Relaxed point defects in ZnAlON (Pmc21)

Each is one defect in a periodic cell, named by the atoms that it adds and removes. Nearby atoms may have rearranged, and its site needn't be the most stable one. Unless it was free, the lattice is the bulk crystal's, which may come from another functional.

Zn in place of one O atom (Al16N16O15Zn17, charge -2), loosely relaxed in r2SCAN:
64
Lattice="-6.2911 5.5144 5.0848 -6.2911 5.5144 -5.0848 -6.2911 -5.5144 5.0848" pbc="T T T"
Zn -9.331 4.777 -2.535
Zn -6.26 4.759 -2.533
O -11.008 2.031 -0.948
O -7.902 2.017 -0.807
O -4.725 1.967 -0.776
O -11.008 7.459 -0.746
N -6.34 4.307 -0.622
N -9.41 4.53 -0.609
Al -11.008 3.706 -0.261
Zn -9.462 0.79 -0.249
Al -7.93 3.642 -0.056
Al -4.72 3.637 -0.087
Zn -9.384 6.372 0.022
Al -11.01 9.126 -0.032
Zn -6.372 0.978 0.056
Zn -3.075 0.97 0.05
O -11.007 3.563 1.528
N -12.62 1.007 1.714
N -9.38 1.001 1.698
O -4.72 3.527 1.74
O -14.083 3.535 1.767
O -7.934 3.535 1.765
O -14.166 9.019 1.751
O -11.01 9.03 1.779
O -4.718 -1.719 1.966
N -6.311 1.148 2.012
N -3.119 1.149 2.007
N -12.564 6.552 1.969
N -9.457 6.551 1.975
Al -10.995 1.826 2.16
Al -14.064 1.854 2.474
Al -7.949 1.854 2.474
Al -4.714 1.877 2.522
Al -14.123 7.363 2.485
Al -11.012 7.361 2.495
Zn -9.465 -0.752 2.553
Zn -6.4 -0.739 2.55
Zn -15.697 4.598 2.563
Zn -12.473 4.646 2.583
Zn -9.548 4.643 2.586
Zn -6.323 4.591 2.572
O -7.823 -3.511 4.289
O -14.04 1.975 4.297
O -7.969 1.981 4.295
Zn -11.008 1.936 4.386
N -9.387 -1.229 4.456
N -6.319 -0.991 4.475
N -15.729 4.349 4.492
N -6.292 4.352 4.501
N -9.402 4.638 4.568
N -12.636 4.654 4.564
Zn -6.258 -4.723 4.845
Al -7.798 -1.881 5.031
Al -14.107 3.651 5.028
Al -7.915 3.655 5.029
Zn -6.346 0.855 5.101
Al -11.026 3.976 5.208
Zn -12.505 0.545 5.301
Zn -9.519 0.531 5.277
O -14.144 3.5 6.835
N -12.647 0.978 7.197
N -9.375 0.984 7.174
Al -11.013 1.916 7.25
Al -14.19 1.846 7.578

Zn in place of one O atom (Al16N16O15Zn17, charge -4), loosely relaxed in r2SCAN:
64
Lattice="-6.2911 5.5144 5.0848 -6.2911 5.5144 -5.0848 -6.2911 -5.5144 5.0848" pbc="T T T"
Zn -9.303 4.717 -2.582
O -10.896 2.139 -0.911
O -7.918 1.995 -0.811
O -4.674 1.959 -0.798
O -10.97 7.44 -0.744
N -9.39 4.558 -0.634
N -6.305 4.185 -0.439
Zn -9.502 0.867 -0.163
Al -10.992 3.778 -0.248
Zn -3.088 0.868 -0.052
Al -7.942 3.615 -0.057
Zn -6.332 1.018 0.042
Al -4.658 3.61 -0.041
Zn -9.145 6.418 -0.02
Al -11.018 9.117 -0.002
N -12.697 1.095 1.496
O -10.999 3.626 1.538
O -14.125 3.614 1.661
O -14.28 8.943 1.722
O -4.722 -1.851 1.846
N -9.431 1.095 1.774
O -7.96 3.505 1.774
O -4.643 3.467 1.782
O -10.964 9.017 1.788
N -3.161 1.052 1.88
N -6.307 1.14 2.013
N -9.455 6.54 1.957
N -12.564 6.551 1.96
Al -11.097 1.885 2.128
Al -14.149 1.905 2.292
Zn -6.36 -0.784 2.462
Al -7.941 1.837 2.493
Al -4.68 1.814 2.536
Zn -9.519 4.661 2.54
Al -14.141 7.345 2.477
Al -11.006 7.372 2.473
Zn -9.585 -0.693 2.573
Zn -6.281 4.422 2.575
Zn -15.688 4.609 2.604
Zn -12.522 4.643 2.586
Zn -12.304 -0.177 3.052
O -14.459 2.28 3.98
O -7.991 -3.407 4.231
Zn -11.508 1.76 4.333
O -7.956 1.916 4.298
N -6.305 -0.972 4.412
N -9.427 -1.069 4.493
N -6.324 4.219 4.501
N -9.431 4.518 4.499
N -15.801 4.49 4.555
N -12.643 4.687 4.571
Zn -6.35 -4.799 4.678
Al -7.841 -1.791 4.95
Al -7.932 3.582 5.041
Al -14.162 3.707 4.985
Zn -6.311 0.871 5.083
Al -11.056 3.809 5.074
Zn -9.656 0.781 5.208
Zn -12.769 0.511 5.589
O -14.149 3.509 6.807
N -9.38 0.954 7.168
Al -10.991 1.854 7.405
Al -14.177 1.845 7.537
N -12.593 0.892 7.611

Zn in place of one O atom (Al16N16O15Zn17, charge +1, atomic moments summing to 0.6 μB), loosely relaxed in r2SCAN:
64
Lattice="-6.2911 5.5144 5.0848 -6.2911 5.5144 -5.0848 -6.2911 -5.5144 5.0848" pbc="T T T"
Zn -6.268 4.695 -2.508
O -7.859 2.012 -0.754
O -4.718 1.99 -0.776
O -11.01 7.479 -0.755
N -9.379 4.556 -0.667
O -11.01 2.081 -0.583
N -6.305 4.424 -0.561
Al -11.01 3.947 -0.239
Zn -9.128 0.664 -0.06
Zn -6.253 0.879 0.031
Zn -3.182 0.878 0.031
Al -7.89 3.686 -0.05
Al -4.719 3.654 -0.045
Zn -9.379 6.393 0.019
Al -11.009 9.138 -0.027
Al -11.005 1.929 1.291
O -11.009 3.694 1.54
O -14.098 3.541 1.77
O -7.92 3.543 1.77
O -4.719 3.532 1.779
O -14.144 9.032 1.774
O -11.009 9.052 1.79
N -12.513 1.077 1.915
N -9.5 1.074 1.91
N -6.319 1.113 1.979
N -3.115 1.113 1.978
N -12.582 6.564 1.978
N -9.437 6.565 1.978
Zn -6.347 -0.785 2.473
Zn -3.091 -0.785 2.473
Al -14.104 1.877 2.503
Al -7.914 1.877 2.502
Al -4.718 1.859 2.511
Al -14.134 7.375 2.515
Al -11.01 7.364 2.488
Zn -9.46 -0.817 2.58
Zn -15.719 4.627 2.564
Zn -6.3 4.627 2.566
Zn -12.539 4.679 2.58
Zn -9.481 4.68 2.579
Zn -11.024 1.643 3.675
O -7.868 -3.502 4.332
O -14.06 1.952 4.323
O -7.958 1.954 4.321
N -6.35 -0.958 4.418
N -9.424 -1.089 4.526
N -15.71 4.362 4.515
N -6.308 4.365 4.517
N -12.596 4.512 4.552
N -9.425 4.511 4.552
Zn -6.59 -4.844 5.023
Al -7.839 -1.827 5.035
Al -14.118 3.607 5.045
Al -7.901 3.609 5.044
Zn -6.351 0.879 5.104
Al -11.01 3.72 5.052
Zn -12.487 0.722 5.29
Zn -9.537 0.729 5.282
O -14.166 3.518 6.859
O -11.009 3.52 6.891
N -12.583 1.039 7.212
N -9.436 1.038 7.209
Al -14.177 1.861 7.601
Al -11.009 1.866 7.681

Zn in place of one O atom (Al16N16O15Zn17, charge -1, atomic moments summing to 0.6 μB), loosely relaxed in r2SCAN:
64
Lattice="-6.2911 5.5144 5.0848 -6.2911 5.5144 -5.0848 -6.2911 -5.5144 5.0848" pbc="T T T"
Zn -9.358 4.751 -2.572
Zn -6.262 4.75 -2.531
O -11.009 2.035 -0.861
O -7.888 2.012 -0.793
O -4.72 1.964 -0.785
O -11.01 7.466 -0.752
N -6.331 4.327 -0.613
N -9.41 4.526 -0.64
Zn -9.415 0.773 -0.201
Al -11.009 3.745 -0.249
Al -4.719 3.63 -0.083
Al -7.923 3.651 -0.062
Zn -6.354 0.965 0.045
Zn -3.087 0.961 0.044
Zn -9.381 6.372 0.004
Al -11.01 9.128 -0.028
O -11.009 3.626 1.531
N -9.401 1.02 1.748
O -4.719 3.526 1.746
N -12.613 1.022 1.756
O -14.091 3.534 1.76
O -7.927 3.536 1.76
O -14.163 9.025 1.754
O -11.01 9.041 1.785
O -4.719 -1.852 1.856
N -6.309 1.129 2
N -3.126 1.129 1.998
N -12.57 6.562 1.957
N -9.448 6.562 1.959
Al -11.005 1.898 2.063
Zn -6.372 -0.764 2.514
Al -14.083 1.855 2.482
Al -7.935 1.855 2.48
Al -4.718 1.869 2.518
Al -14.122 7.37 2.493
Al -11.01 7.362 2.482
Zn -9.464 -0.763 2.553
Zn -15.699 4.59 2.573
Zn -6.32 4.591 2.575
Zn -12.511 4.67 2.567
Zn -9.51 4.669 2.568
O -7.838 -3.508 4.295
Zn -11.006 1.881 4.284
O -14.051 1.977 4.301
O -7.966 1.978 4.299
N -6.319 -0.991 4.445
N -9.396 -1.193 4.47
N -15.73 4.358 4.504
N -6.291 4.36 4.506
N -12.636 4.629 4.55
N -9.389 4.623 4.551
Zn -6.309 -4.74 4.89
Al -7.805 -1.867 5.023
Al -14.118 3.646 5.029
Al -7.903 3.646 5.03
Zn -6.348 0.855 5.087
Al -11.015 3.967 5.115
Zn -9.53 0.548 5.328
Zn -12.487 0.553 5.331
O -14.147 3.509 6.838
N -12.629 0.994 7.215
N -9.389 0.994 7.213
Al -11.01 1.876 7.443
Al -14.188 1.856 7.58

Zn in place of one O atom (Al16N16O15Zn17, charge -3, atomic moments summing to 0.6 μB), loosely relaxed in r2SCAN:
64
Lattice="-6.2911 5.5144 5.0848 -6.2911 5.5144 -5.0848 -6.2911 -5.5144 5.0848" pbc="T T T"
Zn -9.339 4.708 -2.614
O -11.028 2.058 -0.907
O -7.855 2.022 -0.808
O -4.735 1.997 -0.792
O -11.032 7.469 -0.755
N -9.434 4.517 -0.663
N -6.37 4.34 -0.48
Zn -9.443 0.791 -0.293
Al -11.031 3.737 -0.273
Al -7.957 3.638 -0.06
Zn -6.344 0.922 0.021
Zn -3.14 0.918 0.023
Al -4.736 3.658 -0.05
Zn -9.42 6.364 -0.011
Al -11.034 9.141 0.002
O -11.027 3.651 1.514
N -9.373 1.11 1.62
N -12.696 1.161 1.607
O -14.28 8.957 1.701
O -4.748 -1.879 1.814
O -7.952 3.548 1.765
O -4.736 3.499 1.771
O -14.139 3.569 1.758
O -10.989 9.044 1.789
N -9.484 6.554 1.948
N -6.315 1.104 1.973
N -3.17 1.1 1.973
Al -11.023 1.909 2.05
N -12.578 6.559 1.951
Al -14.148 1.877 2.434
Al -7.931 1.857 2.443
Zn -6.398 -0.801 2.473
Al -4.742 1.842 2.52
Al -14.129 7.379 2.489
Al -11.03 7.398 2.476
Zn -15.74 4.559 2.575
Zn -6.341 4.551 2.569
Zn -12.53 4.665 2.563
Zn -9.542 4.666 2.561
Zn -9.69 -0.511 2.707
Zn -12.203 -0.225 2.943
Zn -11.044 1.668 4.241
O -14.227 2.003 4.246
O -7.932 -3.482 4.279
O -7.852 1.981 4.252
N -6.338 -0.997 4.424
N -6.308 4.348 4.499
N -15.764 4.364 4.504
N -12.636 4.582 4.532
N -9.428 4.588 4.525
N -9.406 -1.15 4.56
Zn -6.356 -4.747 4.807
Al -7.825 -1.865 5.021
Al -14.156 3.645 5.021
Al -7.919 3.632 5.019
Al -11.026 3.766 5.034
Zn -6.345 0.85 5.076
Zn -12.629 0.66 5.4
Zn -9.426 0.665 5.367
O -14.136 3.484 6.813
N -12.682 0.967 7.323
N -9.392 0.957 7.302
Al -11.032 1.851 7.376
Al -14.237 1.871 7.581

Zn in place of one N atom (Al16N15O16Zn17, charge +1), loosely relaxed in r2SCAN:
64
Lattice="-6.2911 5.5144 5.0848 -6.2911 5.5144 -5.0848 -6.2911 -5.5144 5.0848" pbc="T T T"
O -7.833 3.567 -3.277
Zn -9.395 4.693 -2.511
Zn -5.942 4.545 -2.23
O -10.935 2.047 -0.855
O -7.858 2.012 -0.769
O -4.71 2.005 -0.772
O -11.042 7.557 -0.765
N -9.444 4.466 -0.559
N -6.288 4.449 -0.351
Zn -9.468 6.357 -0.065
Zn -9.421 0.863 0.004
Zn -6.286 0.868 0.01
Zn -3.121 0.859 0.013
Al -4.679 3.648 0.024
Al -11.022 3.669 -0.046
Al -7.896 3.656 -0.006
Zn -12.576 6.351 0.023
Al -10.983 9.216 -0.012
Zn -12.704 0.527 1.288
O -14.229 3.655 1.732
O -11.058 3.433 1.773
O -7.869 3.542 1.823
O -4.701 3.543 1.837
O -10.875 8.926 1.766
N -9.45 6.49 1.884
N -9.379 1.07 1.958
N -6.292 1.067 1.967
N -3.195 1.054 1.982
N -12.579 6.575 1.971
Al -14.282 2.003 2.401
Zn -9.436 -0.809 2.54
Zn -6.292 -0.81 2.539
Al -7.835 1.87 2.517
Al -4.748 1.861 2.522
Zn -6.289 4.634 2.484
Zn -12.585 4.698 2.521
Al -10.981 7.296 2.492
Al -14.129 7.402 2.495
Al -10.938 1.788 2.551
Zn -9.443 4.663 2.556
Zn -15.747 4.791 2.56
O -8.081 -3.369 4.118
Zn -6.401 -4.448 4.2
O -14.116 2.036 4.226
O -11.052 2.019 4.331
O -7.825 2.051 4.326
N -9.478 -0.981 4.505
N -6.296 -1.042 4.496
N -15.735 4.51 4.489
N -12.572 4.519 4.471
N -9.421 4.492 4.51
N -6.277 4.601 4.643
Al -7.899 -1.786 4.987
Al -14.145 3.729 4.958
Al -11.013 3.729 5.003
Zn -12.603 0.86 5.111
Zn -9.408 0.869 5.084
Al -7.863 3.704 5.082
O -14.157 3.579 6.758
O -11.011 3.597 6.811
N -9.41 1.122 7.013
N -12.595 1.112 7.147
Al -14.272 1.931 7.417
Al -10.944 1.951 7.493

Zn in place of one N atom (Al16N15O16Zn17, charge +3), relaxed in r2SCAN:
64
Lattice="-6.2911 5.5144 5.0848 -6.2911 5.5144 -5.0848 -6.2911 -5.5144 5.0848" pbc="T T T"
Zn -9.449 4.694 -2.507
Zn -6.29 4.09 -2.27
O -10.942 2.039 -0.84
O -7.866 2.011 -0.773
O -4.712 2.011 -0.773
O -11.037 7.548 -0.772
N -9.435 4.486 -0.563
N -6.289 4.478 -0.429
Al -11.011 3.693 -0.068
Zn -9.417 0.846 -0.001
Zn -3.161 0.846 -0.002
Zn -6.289 0.854 0.011
Al -7.909 3.658 -0.005
Al -4.669 3.658 -0.004
Zn -12.58 6.342 0.021
Zn -9.48 6.353 -0.009
Al -10.975 9.188 -0.021
Zn -12.584 0.402 1.281
O -14.122 3.518 1.753
O -11.04 3.518 1.753
O -7.873 3.528 1.814
O -4.706 3.528 1.814
O -14.174 9.014 1.801
O -10.987 9.014 1.801
N -9.438 6.551 1.927
N -9.437 1.045 1.963
N -3.142 1.045 1.963
N -6.289 1.057 1.959
N -12.58 6.587 1.972
Zn -6.289 4.605 2.388
Al -7.843 1.841 2.507
Al -4.735 1.841 2.507
Zn -12.581 4.712 2.547
Al -14.174 7.308 2.5
Al -10.986 7.308 2.5
Zn -9.421 -0.821 2.578
Zn -6.29 -0.809 2.555
Al -14.292 1.959 2.563
Al -10.87 1.958 2.562
Zn -15.734 4.712 2.562
Zn -9.428 4.712 2.562
O -7.926 -3.475 4.245
O -14.116 2.016 4.328
O -11.045 2.016 4.327
O -7.833 2.034 4.312
N -9.435 -1.028 4.521
N -6.289 -1.04 4.5
N -15.731 4.486 4.503
N -12.581 4.507 4.487
N -9.43 4.485 4.503
N -6.29 4.619 4.75
Al -7.858 -1.821 5.016
Al -14.141 3.729 5.019
Al -11.02 3.729 5.019
Zn -9.39 0.838 5.076
Zn -12.58 0.87 5.107
Al -7.894 3.673 5.063
O -14.163 3.579 6.821
O -10.999 3.579 6.821
N -9.432 1.037 7.012
N -12.58 1.083 7.135
Al -14.235 1.932 7.485
Al -10.925 1.932 7.486
Zn -12.579 0.951 9.188

Zn in place of one N atom (Al16N15O16Zn17, charge +5), relaxed in r2SCAN:
64
Lattice="-6.2911 5.5144 5.0848 -6.2911 5.5144 -5.0848 -6.2911 -5.5144 5.0848" pbc="T T T"
Zn -6.291 4.302 -2.473
Zn -9.397 4.699 -2.539
O -11.038 2.016 -0.751
O -7.878 1.995 -0.784
O -4.704 1.995 -0.783
O -10.972 7.463 -0.806
N -9.389 4.513 -0.594
N -6.292 4.5 -0.573
Al -7.876 3.655 -0.071
Al -4.707 3.655 -0.071
Al -10.94 3.767 -0.145
Al -10.982 9.111 -0.056
Zn -9.409 0.823 -0.013
Zn -3.172 0.825 -0.01
Zn -6.291 0.87 -0.027
Zn -12.582 6.343 0.01
Zn -9.458 6.331 0.059
Zn -12.585 2.187 0.895
O -13.987 3.364 1.69
O -11.18 3.359 1.689
O -7.86 -1.929 1.798
O -4.721 -1.928 1.797
O -7.899 3.491 1.75
O -4.684 3.491 1.75
O -14.17 9.033 1.758
O -10.995 9.032 1.757
N -9.419 1.035 1.937
N -6.292 1.014 1.921
N -3.161 1.039 1.939
N -12.582 6.597 1.948
N -9.415 6.603 1.973
Zn -6.292 4.493 2.395
Zn -9.475 -0.819 2.545
Al -7.805 1.797 2.466
Al -4.778 1.796 2.466
Al -14.165 7.344 2.494
Al -10.998 7.344 2.495
Zn -6.291 -0.813 2.571
Zn -12.582 4.782 2.606
Zn -9.234 4.823 2.609
Al -14.702 2.19 2.785
Al -10.466 2.182 2.78
O -7.831 -3.498 4.337
O -7.902 1.949 4.279
O -14.115 2.019 4.407
O -11.049 2.018 4.404
N -6.291 -1.068 4.527
N -9.485 -1.001 4.49
N -6.29 4.33 4.477
N -15.715 4.418 4.473
N -9.448 4.422 4.476
N -12.581 4.505 4.508
Al -7.934 -1.745 4.94
Al -7.89 3.598 5.029
Zn -12.583 0.827 5.144
Zn -9.415 0.817 5.143
Al -14.118 3.737 5.093
Al -11.044 3.737 5.092
N -9.457 1.088 7.056
N -12.581 1.021 7.178
Al -14.173 1.931 7.537
Al -10.989 1.933 7.535
Zn -9.639 -0.691 7.691
Zn -12.577 0.647 9.277

Zn in place of one N atom (Al16N15O16Zn17, charge -1), loosely relaxed in r2SCAN:
64
Lattice="-6.2911 5.5144 5.0848 -6.2911 5.5144 -5.0848 -6.2911 -5.5144 5.0848" pbc="T T T"
Zn -9.296 4.726 -2.547
Zn -6.141 4.511 -2.356
O -10.939 2.064 -0.87
O -7.879 1.971 -0.787
O -4.694 1.981 -0.792
O -10.957 7.452 -0.772
N -9.431 4.458 -0.609
N -6.292 4.406 -0.377
Al -11.015 3.678 -0.062
Al -11.009 9.152 -0.087
Zn -9.535 0.881 0.039
Zn -6.259 0.901 0.002
Al -7.911 3.622 -0.047
Al -4.662 3.626 -0.047
Zn -9.441 6.317 -0.027
Zn -12.579 6.376 0.017
Zn -2.858 0.859 0.088
Zn -12.735 0.79 1.478
O -7.872 -1.88 1.745
O -4.621 3.488 1.746
O -10.914 8.917 1.717
O -14.168 8.973 1.734
O -4.711 -1.887 1.771
O -7.95 3.495 1.75
O -10.974 3.597 1.769
O -14.264 3.741 1.753
N -9.423 6.516 1.905
N -9.51 1.122 1.992
N -6.294 1.087 1.97
N -3.064 1.119 2.039
N -12.576 6.567 1.976
Zn -6.288 4.587 2.28
Zn -9.553 -0.771 2.533
Al -7.89 1.858 2.506
Al -4.703 1.852 2.506
Zn -12.575 4.691 2.536
Al -14.163 7.341 2.478
Al -10.969 7.298 2.484
Zn -6.292 -0.789 2.572
Al -11.064 1.969 2.619
Al -14.186 2.155 2.595
Zn -9.405 4.701 2.585
O -8.066 -3.329 4.106
N -6.253 4.215 4.203
O -7.9 1.957 4.317
O -14.187 2.099 4.409
O -10.987 2.084 4.424
N -9.471 -0.981 4.481
N -6.291 -1.017 4.519
N -15.75 4.523 4.521
N -12.567 4.533 4.508
N -9.387 4.513 4.539
Al -7.89 -1.788 4.996
Zn -12.585 0.861 5.039
Al -7.807 3.663 5.008
Zn -9.438 0.853 5.097
Al -14.156 3.795 5.052
Al -10.983 3.781 5.061
N -9.457 1.09 7.029
N -12.595 1.101 7.106
Al -14.225 1.943 7.448
Al -10.983 1.947 7.508
Zn -9.523 -0.736 7.665
Zn -12.657 0.74 9.442

Zn in place of one N atom (Al16N15O16Zn17, charge -3), loosely relaxed in r2SCAN:
64
Lattice="-6.2911 5.5144 5.0848 -6.2911 5.5144 -5.0848 -6.2911 -5.5144 5.0848" pbc="T T T"
Zn -9.307 4.728 -2.539
Zn -6.291 4.605 -2.34
O -10.801 2.221 -0.974
O -7.793 2.034 -0.824
O -4.787 2.033 -0.823
O -10.975 7.435 -0.741
N -9.4 4.528 -0.59
N -6.291 4.471 -0.336
Al -7.91 3.625 -0.059
Al -4.671 3.625 -0.06
Al -10.979 3.721 -0.067
Al -11.053 9.138 -0.072
Zn -6.291 0.932 -0.01
Zn -12.582 6.367 0.027
Zn -9.409 6.374 -0.026
Zn -10.226 0.705 0.307
Zn -2.358 0.704 0.306
Zn -12.581 0.854 1.396
O -7.949 3.508 1.741
O -4.633 3.508 1.74
O -14.207 8.917 1.727
O -10.957 8.917 1.725
O -14.26 3.669 1.774
O -10.903 3.67 1.775
N -9.415 6.565 1.91
N -6.289 1.089 1.968
N -12.581 6.529 1.973
N -9.383 1.108 2.078
N -3.199 1.106 2.077
Zn -6.29 4.598 2.207
Zn -9.565 -0.786 2.545
Al -7.832 1.883 2.522
Al -4.748 1.884 2.523
Al -14.214 1.978 2.524
Al -10.952 1.977 2.523
Zn -12.582 4.646 2.526
Al -14.171 7.306 2.5
Al -10.992 7.307 2.499
Zn -6.291 -0.781 2.566
Zn -15.797 4.76 2.61
Zn -9.367 4.761 2.609
O -8.07 -3.295 4.112
N -6.292 4.072 4.117
O -7.898 1.92 4.343
O -14.153 2.113 4.364
O -11.011 2.113 4.364
N -9.472 -0.987 4.493
N -6.291 -1.018 4.524
N -15.797 4.514 4.544
N -9.369 4.512 4.543
N -12.581 4.552 4.502
Al -7.893 -1.793 5.017
Zn -12.582 0.916 5.025
Al -7.821 3.623 5.014
Al -14.179 3.814 5.023
Al -10.985 3.812 5.025
Zn -9.464 0.859 5.059
O -14.15 3.633 6.806
O -11.014 3.633 6.808
N -9.457 1.05 6.996
N -12.583 1.122 7.123
Al -14.214 1.967 7.482
Al -10.95 1.965 7.482
Zn -12.583 0.59 9.384

Zn in place of one N atom (Al16N15O16Zn17, charge +4, atomic moments summing to 0.6 μB), relaxed in r2SCAN:
64
Lattice="-6.2911 5.5144 5.0848 -6.2911 5.5144 -5.0848 -6.2911 -5.5144 5.0848" pbc="T T T"
Zn -6.29 4.511 -2.543
Zn -9.436 4.682 -2.528
O -11.014 2 -0.781
O -7.863 2.012 -0.788
O -4.718 2.012 -0.787
O -10.988 7.494 -0.804
N -9.431 4.489 -0.579
N -6.291 4.527 -0.603
Al -10.993 3.707 -0.118
Al -7.876 3.677 -0.086
Al -4.706 3.677 -0.086
Al -10.982 9.144 -0.055
Zn -9.403 0.844 -0.02
Zn -3.178 0.844 -0.019
Zn -6.291 0.868 -0.027
Zn -12.582 6.347 0.003
Zn -9.51 6.317 0.055
Zn -12.59 1.855 1.221
O -14.001 3.359 1.707
O -11.167 3.355 1.705
O -7.888 3.517 1.74
O -4.694 3.517 1.74
O -14.156 9.064 1.761
O -11.007 9.063 1.76
N -9.382 1.021 1.939
N -6.291 1.033 1.92
N -3.2 1.023 1.94
N -12.581 6.593 1.943
N -9.441 6.602 1.967
Zn -6.291 4.537 2.407
Al -7.803 1.832 2.467
Al -4.78 1.832 2.468
Al -14.145 7.375 2.488
Al -11.017 7.375 2.489
Zn -9.436 -0.833 2.556
Zn -6.29 -0.804 2.562
Zn -12.582 4.767 2.583
Zn -9.299 4.794 2.586
Al -14.615 2.07 2.749
Al -10.559 2.061 2.742
O -7.856 -3.515 4.307
O -7.885 1.979 4.281
O -14.143 2.014 4.416
O -11.021 2.012 4.412
N -9.442 -1.026 4.505
N -6.291 -1.045 4.507
N -6.29 4.361 4.467
N -15.72 4.455 4.481
N -12.581 4.498 4.498
N -9.442 4.456 4.482
Al -7.881 -1.806 4.967
Al -7.89 3.63 5.03
Zn -9.363 0.804 5.137
Al -14.132 3.739 5.073
Al -11.03 3.737 5.071
Zn -12.582 0.841 5.154
O -14.15 3.575 6.865
O -11.012 3.576 6.863
N -9.43 1.088 7.05
N -12.581 1.036 7.167
Al -14.187 1.919 7.528
Al -10.974 1.92 7.526
Zn -9.574 -0.719 7.67
Zn -12.578 0.708 9.316

Zn in place of one N atom (Al16N15O16Zn17, charge -2, atomic moments summing to 0.6 μB), loosely relaxed in r2SCAN:
64
Lattice="-6.2911 5.5144 5.0848 -6.2911 5.5144 -5.0848 -6.2911 -5.5144 5.0848" pbc="T T T"
Zn -9.287 4.738 -2.545
Zn -6.222 4.532 -2.348
O -10.904 2.096 -0.927
O -7.886 1.972 -0.784
O -4.713 1.987 -0.793
O -10.988 7.467 -0.745
N -9.426 4.469 -0.603
N -6.294 4.404 -0.369
Al -11.008 3.676 -0.068
Al -11.031 9.177 -0.068
Zn -6.261 0.901 0.002
Al -7.911 3.621 -0.043
Al -4.669 3.621 -0.045
Zn -9.452 6.329 -0.026
Zn -12.581 6.366 0.038
Zn -9.601 0.88 0.078
Zn -2.752 0.83 0.157
Zn -12.663 0.843 1.526
O -7.874 -1.879 1.736
O -4.715 -1.889 1.75
O -14.193 8.934 1.734
O -10.938 8.915 1.724
O -7.938 3.513 1.757
O -4.647 3.512 1.754
O -10.923 3.63 1.765
O -14.274 3.686 1.761
N -9.424 6.539 1.906
N -9.41 1.12 2.015
N -6.303 1.086 1.97
N -12.58 6.535 1.995
N -3.196 1.117 2.053
Zn -6.293 4.643 2.268
Zn -9.571 -0.769 2.535
Al -7.847 1.884 2.528
Al -4.762 1.885 2.529
Zn -12.581 4.637 2.53
Al -14.172 7.314 2.488
Al -10.979 7.299 2.495
Zn -6.292 -0.79 2.567
Al -14.249 2.04 2.565
Al -10.977 1.963 2.558
Zn -9.385 4.731 2.592
O -8.033 -3.344 4.099
N -6.268 4.215 4.184
O -7.881 1.962 4.339
Zn -6.315 -4.779 4.426
O -14.223 2.104 4.393
O -10.952 2.096 4.386
N -9.466 -1.001 4.485
N -6.292 -1.023 4.522
N -15.765 4.532 4.53
N -12.573 4.529 4.507
N -9.381 4.521 4.54
Zn -12.586 0.883 4.945
Al -7.886 -1.812 5.005
Al -7.808 3.674 5.022
Al -14.168 3.792 5.039
Al -10.98 3.784 5.044
Zn -9.431 0.845 5.079
N -12.59 1.119 7.043
N -9.456 1.061 7.015
Al -14.209 1.944 7.44
Al -10.979 1.943 7.468
Zn -9.513 -0.758 7.669

Al in place of one O atom (Al17N16O15Zn16, charge +1), loosely relaxed in r2SCAN:
64
Lattice="-6.2911 5.5144 5.0848 -6.2911 5.5144 -5.0848 -6.2911 -5.5144 5.0848" pbc="T T T"
Zn -6.272 4.716 -2.49
O -7.904 1.917 -0.823
O -4.698 1.911 -0.813
O -11.005 2.06 -0.752
O -11.004 7.512 -0.791
N -6.314 4.253 -0.579
N -9.396 4.499 -0.648
Al -11.014 3.787 -0.196
Zn -9.447 0.831 -0.075
Zn -6.3 0.81 -0.056
Al -7.907 3.58 -0.077
Al -4.706 3.563 -0.076
Zn -3.124 0.868 -0.032
Zn -9.398 6.35 -0.017
Al -10.992 9.169 -0.027
O -10.96 3.709 1.587
O -14.176 3.611 1.696
O -7.882 3.507 1.758
O -4.723 3.509 1.762
O -14.153 9.048 1.778
O -10.993 9.056 1.787
N -9.372 1.04 1.873
N -6.278 1.047 1.897
N -3.172 1.045 1.913
N -12.594 6.57 1.948
N -9.43 6.602 1.923
N -12.522 1.217 2.152
Al -10.796 2.07 2.242
Al -14.263 1.944 2.329
Al -14.182 7.357 2.438
Zn -6.296 -0.822 2.471
Zn -3.104 -0.822 2.501
Al -7.835 1.833 2.476
Al -4.727 1.836 2.477
Zn -12.561 4.698 2.493
Zn -9.394 4.735 2.52
Al -11.016 7.365 2.452
Zn -9.466 -0.796 2.551
Zn -6.33 4.536 2.714
Al -12.33 1.944 4.038
O -14.175 2.119 4.157
O -7.861 2.017 4.277
O -7.888 -3.439 4.361
N -6.317 -0.98 4.42
N -9.505 -1 4.493
N -12.56 4.306 4.457
N -15.759 4.484 4.464
N -9.346 4.533 4.479
N -6.27 4.484 4.659
Zn -6.286 -4.621 5.037
Al -7.892 -1.728 4.975
Zn -9.842 0.911 5.025
Al -14.222 3.722 5.043
Al -10.871 3.72 4.987
Zn -6.341 0.87 5.068
Al -7.843 3.653 5.056
Zn -12.364 0.346 5.588
O -14.156 3.513 6.833
O -11.007 3.526 6.808
N -9.484 1.08 6.999
N -12.626 0.945 7.398
Zn -9.481 -0.789 7.588
Al -14.179 1.864 7.621
Al -11.038 1.866 7.584
